Relaxed crystal structures

BeGa2SiAs4 (I-42m), relaxed in r2SCAN:
{"group": "I-42m", "cell": {"a": 5.498, "c": 11.003}, "sites": [["Be", "2a", 0, 0, 0], ["Si", "2b", 0, 0, 0.5], ["Ga", "4d", 0, 0.5, 0.25], ["As", "8i", 0.243, 0.243, 0.117]]}

BeGa5SiBAs8 (P-42m), relaxed in r2SCAN:
{"group": "P-42m", "cell": {"a": 5.467, "c": 10.946}, "sites": [["B", "1a", 0, 0, 0], ["Ga", "1d", 0.5, 0.5, 0], ["Be", "1b", 0.5, 0.5, 0.5], ["Si", "1c", 0, 0, 0.5], ["Ga", "4m", 0, 0.5, 0.2475], ["As", "4n", 0.2263, 0.2263, 0.1137], ["As", "4n", 0.2619, 0.2619, 0.6177]]}

Be2Ga5Si2BAs10 (I-4), relaxed in r2SCAN:
{"group": "I-4", "cell": {"a": 5.446, "c": 54.339}, "sites": [["Ga", "2a", 0, 0, 0], ["Ga", "2b", 0, 0, 0.5], ["B", "4f", 0, 0.5, 0.0504], ["Ga", "4f", 0, 0.5, 0.9509], ["Be", "4e", 0, 0, 0.097], ["Si", "4e", 0, 0, 0.597], ["Ga", "4f", 0, 0.5, 0.1473], ["Ga", "4f", 0, 0.5, 0.8513], ["Si", "4e", 0, 0, 0.199], ["Be", "4e", 0, 0, 0.699], ["Ga", "2c", 0, 0.5, 0.25], ["Ga", "2d", 0, 0.5, 0.75], ["As", "8g", 0.219, 0.2796, 0.0269], ["As", "8g", 0.2192, 0.7365, 0.073], ["As", "8g", 0.248, 0.2367, 0.1209], ["As", "8g", 0.2553, 0.7401, 0.1751], ["As", "8g", 0.258, 0.2572, 0.2229]]}

Be3Ga8GeSi2B2As16 (P-4), relaxed in r2SCAN:
{"group": "P-4", "cell": {"a": 5.446, "c": 21.686}, "sites": [["Ga", "1a", 0, 0, 0], ["Ga", "1c", 0.5, 0.5, 0], ["B", "2g", 0, 0.5, 0.1261], ["Ga", "2g", 0, 0.5, 0.8771], ["Be", "2e", 0, 0, 0.2425], ["Si", "2f", 0.5, 0.5, 0.2432], ["Ga", "2g", 0, 0.5, 0.3685], ["Ga", "2g", 0, 0.5, 0.6274], ["Ge", "1b", 0, 0, 0.5], ["Be", "1d", 0.5, 0.5, 0.5], ["As", "4h", 0.219, 0.2794, 0.0673], ["As", "4h", 0.2193, 0.7361, 0.1828], ["As", "4h", 0.2474, 0.2355, 0.3025], ["As", "4h", 0.2604, 0.7334, 0.4382]]}

Be3Ga8GeSi2B2As16 (P-4), relaxed in HSEsol:
{"group": "P-4", "cell": {"a": 5.402, "c": 21.557}, "sites": [["Ga", "1a", 0, 0, 0], ["Ga", "1c", 0.5, 0.5, 0], ["B", "2g", 0, 0.5, 0.1263], ["Ga", "2g", 0, 0.5, 0.8773], ["Be", "2e", 0, 0, 0.2423], ["Si", "2f", 0.5, 0.5, 0.243], ["Ga", "2g", 0, 0.5, 0.3682], ["Ga", "2g", 0, 0.5, 0.6273], ["Ge", "1b", 0, 0, 0.5], ["Be", "1d", 0.5, 0.5, 0.5], ["As", "4h", 0.2183, 0.2803, 0.0674], ["As", "4h", 0.2186, 0.7359, 0.1826], ["As", "4h", 0.2474, 0.2346, 0.3023], ["As", "4h", 0.2602, 0.7329, 0.4383]]}

Be3Ga8GeSi2B2As16 (P1), relaxed in r2SCAN:
{"group": "P1", "cell": {"a": 7.715, "b": 7.713, "c": 10.801, "alpha": 89.96, "beta": 89.97, "gamma": 90.11}, "sites": [["Ga", "1a", 0, 0, 0], ["Ga", "1a", 0.5071, 0.5041, -0.0088], ["B", "1a", 0.5029, -0.0037, -0.001], ["Si", "1a", 0.0045, 0.5075, -0.0027], ["Ga", "1a", 0.2562, 0.2478, 0.2449], ["Ga", "1a", 0.753, 0.7579, 0.2346], ["B", "1a", 0.259, 0.7562, 0.2403], ["Be", "1a", 0.7497, 0.247, 0.2402], ["Ge", "1a", 0.0092, 0.003, 0.494], ["Si", "1a", 0.4992, 0.503, 0.495], ["Ga", "1a", 0.5013, 0.0046, 0.4958], ["Ga", "1a", 0.0071, 0.5014, 0.495], ["Be", "1a", 0.2599, 0.2509, 0.7532], ["Be", "1a", 0.7472, 0.7544, 0.7504], ["Ga", "1a", 0.2612, 0.7537, 0.7525], ["Ga", "1a", 0.7463, 0.2509, 0.7524], ["As", "1a", 0.2762, 0.98, 0.1195], ["As", "1a", 0.7253, 0.0179, 0.1139], ["As", "1a", 0.7604, 0.4862, 0.1249], ["As", "1a", 0.2526, 0.526, 0.1293], ["As", "1a", 0.4821, 0.7485, 0.3592], ["As", "1a", 0.5193, 0.2603, 0.3653], ["As", "1a", 0.9872, 0.2495, 0.3594], ["As", "1a", 0.0294, 0.7553, 0.3536], ["As", "1a", 0.7569, 0.9853, 0.6268], ["As", "1a", 0.253, 0.0179, 0.6315], ["As", "1a", 0.2619, 0.4876, 0.6302], ["As", "1a", 0.7443, 0.5201, 0.6257], ["As", "1a", 0.9886, 0.7472, 0.8648], ["As", "1a", 0.0208, 0.2601, 0.8694], ["As", "1a", 0.4858, 0.2236, 0.8822], ["As", "1a", 0.5191, 0.7787, 0.8783]]}
